Relaxed point defects in InCaN2Ni6 (Fm-3m)

Each is one defect in a periodic cell, named by the atoms that it adds and removes. Nearby atoms may have rearranged, and its site needn't be the most stable one. Unless it was free, the lattice is the bulk crystal's, which may come from another functional.

One N vacancy (Ca6In6N11Ni36), relaxed in r2SCAN:
59
Lattice="7.7371 -3.8685 3.8685 7.7371 3.8685 -3.8685 -3.8685 3.8685 7.7371" pbc="T T T"
Ni 3.864 1.936 -1.929
N 5.801 1.936 -1.936
N 9.671 1.962 -1.935
Ni 5.808 3.873 -1.936
In 0.023 0.024 0.024
Ca 3.846 0.026 0.028
In 7.734 0.002 0
Ni 1.934 1.935 0.022
Ni 5.802 1.942 0.003
Ni 9.675 1.938 0
In 3.845 3.844 0.024
Ca 7.763 3.892 -0.024
Ni 3.868 -1.931 1.939
Ni 7.735 -1.934 1.942
Ni 1.933 0.02 1.933
Ni 5.803 0 1.945
Ni 9.675 0.001 1.939
Ni 0.022 1.934 1.934
Ni 3.849 1.935 1.933
N 5.777 1.934 1.935
Ni 7.724 1.935 1.934
N 9.675 1.935 1.934
Ni 11.625 1.934 1.934
Ni 1.934 3.847 1.934
Ni 5.802 3.866 1.927
Ni 3.864 5.798 1.932
N 5.801 5.804 1.933
N 9.671 -1.934 1.964
In 3.844 0.025 3.843
Ni 1.933 1.935 3.848
In 0.023 3.844 3.844
Ca 3.846 3.84 3.842
Ni 5.809 -1.933 3.87
Ca 7.765 -0.024 3.892
Ni -1.929 1.936 3.865
Ni 5.803 1.924 3.868
Ni 9.675 1.929 3.867
In 7.734 3.869 3.866
Ni 1.933 5.796 3.864
Ni 5.795 5.807 3.87
N 5.833 -1.934 5.802
Ni 1.938 0 5.799
Ni 5.809 -0.001 5.801
Ni 0.002 1.943 5.801
N 1.934 1.935 5.775
Ni 3.868 1.93 5.8
N 5.802 1.935 5.806
Ni 7.735 1.926 5.803
N 9.671 1.905 5.802
Ni -1.935 3.873 5.81
Ni 1.926 3.867 5.799
Ni 5.799 3.883 5.799
Ni 9.669 3.852 5.804
Ni 3.871 5.805 5.794
Ca 3.869 0 7.739
Ni 1.931 1.938 7.722
Ca 7.738 3.866 7.737
Ni 5.8 1.933 7.754
N 1.933 1.931 9.671
